Monoclinic InGa3Al2Te6 from first principles

This crystal was modelled from Ga2AlTe3 (C2/m; itself a constructed crystal) by replacing 25% of the Ga by In in an ordered pattern.

HSE06+D3: hybrid DFT (VASP), gave the structure
r2SCAN+D3(BJ): meta-GGA DFT (VASP), relaxed for itself
SevenNet-l3i5+D3(BJ): machine-learned potential, relaxed for itself

Computing times, on virtual CPUs of a shared AMD EPYC server
Method | k-points | One run
HSE06+D3 (VASP) | 3×3×2 | 8.1 min on 16 CPUs
r2SCAN+D3(BJ) (VASP) | 6×6×3 | 3.2 min on 8 CPUs
HLE17 (VASP) | 6×6×3 | 14 min on 4 CPUs
SevenNet-l3i5+D3(BJ) | n/a | under 1 s on 1 CPU
One run is the wall time to compute the 12-atom cell from scratch, at fixed geometry with those k-points, plus any analysis of its bands, orbitals and charges, which differs between methods. Semilocal runs correct the energies, forces and stresses of HSE06+D3 (VASP) for a coarse k-mesh, and a single run's time leaves them out.

Spin-orbit coupling is left out of the properties listed below, though the crystal holds Te. HSE06+D3 (VASP): In tests on layered crystals, this functional mostly had a layer's own lattice within 1%, but put the layers 2 to 3% too far apart. The HSE06+D3 k-mesh is coarse, which can put its gap about 0.1 eV off.

Property | HSE06+D3 | r2SCAN+D3(BJ) | SevenNet-l3i5+D3(BJ)
Band gap (eV) | 1.84 | 1.43 | n/a
Formation energy (eV/atom) | n/a | −0.433 | −0.311
Volume per atom (Å³) | 31.98 | 31.69 | 30.28
Bulk modulus (GPa) | n/a | n/a | 25
Harmonic-mean hole mass (m_e) | n/a | 0.50 | n/a

In HSE06+D3 the gap is indirect. Rev-vdW-DF2 in the program VASP disagrees on the band gap, giving 0.95 eV.

At 0 K, SevenNet-l3i5+D3(BJ) finds no imaginary vibration in a supercell of 24 atoms.

Monoclinic, Cm (No. 8), with a = 17.971 Å, b = 4.122 Å, c = 10.708 Å, β = 104.7°
Al 2a (0.7439, 0, 0.2969), 2a (0.2562, 0, 0.7026)
In 2a (0.9378, 0, 0.9155)
Ga 2a (0.0681, 0, 0.0941), 2a (0.6436, 0, 0.4179), 2a (0.3570, 0, 0.5812)
Te 2a (0.9543, 0, 0.6583), 2a (0.0476, 0, 0.3324), 2a (0.6596, 0, 0.6724), 2a (0.3398, 0, 0.3249), 2a (0.6570, 0, 0.0580), 2a (0.3352, 0, 0.9459)